Relaxed structures: P63/mmc WS2(0001) on P63/mmc GaS(0001)

4 cells of WS2(0001) on 3 of GaS(0001), with [2-1-10] along [1-100]; the film is strained by −2.2% and −2.2% in the plane and +1.6% along its normal. The learned potential PET-MAD placed the film on the substrate, for up to three pairs of terminations. DFT then relaxed up to 6 Å on each side of the interface, with the rest of the substrate held and the rest of the film rigid, and the same atoms of each slab alone.

The interface (18 Ga, 50 S and 16 W atoms), relaxed in r2SCAN+rVV10:
84
Lattice="0 6.198 0 -5.3676 -3.099 0 0 0 60.48" pbc="T T F"
S -1.789 -1.03 7.596
S -3.578 2.069 7.596
S 0 2.069 7.596
Ga -3.579 -2.063 8.676
Ga -1.789 1.036 8.676
Ga 0 4.135 8.676
Ga -5.366 1.032 11.121
Ga -1.787 1.032 11.121
Ga -3.576 4.131 11.121
S -1.789 -1.033 12.198
S -3.578 2.066 12.198
S 0 2.066 12.198
S -3.578 -2.066 15.349
S -1.789 1.033 15.349
S 0 4.132 15.349
Ga -1.789 -1.033 16.423
Ga -3.578 2.066 16.423
Ga 0 2.066 16.423
Ga -1.789 -1.033 18.86
Ga -3.578 2.066 18.86
Ga 0 2.066 18.86
S -3.578 -2.066 19.933
S -1.789 1.033 19.933
S 0 4.132 19.933
S -1.789 -1.033 23.084
S -3.578 2.066 23.084
S 0 2.066 23.084
Ga -3.578 4.132 24.15
Ga -1.79 1.033 24.156
Ga 0 4.133 24.157
Ga -3.578 -2.064 26.575
Ga -1.788 1.027 26.586
Ga -0.001 4.138 26.589
S -5.364 -1.034 27.646
S -3.573 2.072 27.648
S -1.796 5.16 27.663
S -3.147 1.205 31.104
S -0.471 2.768 31.105
S -3.153 4.31 31.097
S -0.464 5.863 31.096
W -4.941 -1.883 32.686
W -2.252 -0.34 32.687
W -4.937 1.214 32.688
W -2.257 2.76 32.688
S -3.148 1.209 34.277
S -0.468 2.764 34.277
S -3.152 4.311 34.275
S -0.463 5.863 34.275
S -4.939 -1.878 37.362
S -2.255 -0.329 37.362
S -4.939 1.221 37.362
S -2.255 2.771 37.362
W -3.149 1.22 38.947
W -0.465 2.77 38.947
W -3.149 4.319 38.947
W -0.465 5.869 38.947
S -4.939 -1.878 40.532
S -2.255 -0.329 40.532
S -4.939 1.221 40.532
S -2.255 2.77 40.532
S -3.15 1.219 43.673
S -0.466 2.769 43.673
S -3.15 4.319 43.673
S -0.466 5.868 43.673
W -4.94 -1.879 45.256
W -2.257 -0.329 45.256
W -4.94 1.22 45.256
W -2.257 2.769 45.256
S -3.15 1.22 46.84
S -0.466 2.769 46.84
S -3.15 4.319 46.84
S -0.466 5.868 46.84
S -4.941 -1.877 49.897
S -2.258 -0.327 49.897
S -4.941 1.222 49.897
S -2.258 2.772 49.897
W -3.152 1.22 51.482
W -0.468 2.77 51.482
W -3.152 4.319 51.482
W -0.468 5.869 51.482
S -4.94 -1.878 53.066
S -2.256 -0.328 53.066
S -4.94 1.221 53.066
S -2.256 2.771 53.066

The strained slab of P63/mmc WS2(0001) alone (32 S and 16 W atoms), relaxed in r2SCAN+rVV10:
48
Lattice="0 6.198 0 -5.3676 -3.099 0 0 0 35.84" pbc="T T F"
S -3.137 1.196 6.954
S -0.453 2.745 6.954
S -3.138 4.295 6.954
S -0.454 5.844 6.954
W -4.929 -1.903 8.538
W -2.245 -0.354 8.538
W -4.929 1.196 8.538
W -2.245 2.745 8.538
S -3.139 1.196 10.122
S -0.454 2.746 10.123
S -3.139 4.295 10.122
S -0.454 5.844 10.122
S -4.929 -1.899 13.182
S -2.245 -0.35 13.182
S -4.929 1.2 13.182
S -2.245 2.749 13.182
W -3.139 1.199 14.766
W -0.455 2.749 14.766
W -3.139 4.298 14.766
W -0.455 5.848 14.766
S -4.929 -1.899 16.352
S -2.245 -0.35 16.352
S -4.929 1.2 16.352
S -2.245 2.749 16.352
S -3.14 1.198 19.492
S -0.456 2.748 19.492
S -3.14 4.297 19.492
S -0.456 5.847 19.492
W -4.931 -1.9 21.076
W -2.247 -0.351 21.076
W -4.931 1.199 21.076
W -2.247 2.748 21.076
S -3.14 1.199 22.66
S -0.456 2.748 22.66
S -3.14 4.297 22.66
S -0.456 5.847 22.66
S -4.932 -1.898 25.717
S -2.248 -0.348 25.717
S -4.932 1.201 25.717
S -2.248 2.751 25.717
W -3.142 1.199 27.301
W -0.458 2.749 27.301
W -3.142 4.298 27.301
W -0.458 5.848 27.301
S -4.93 -1.899 28.886
S -2.246 -0.349 28.886
S -4.93 1.2 28.886
S -2.246 2.75 28.886
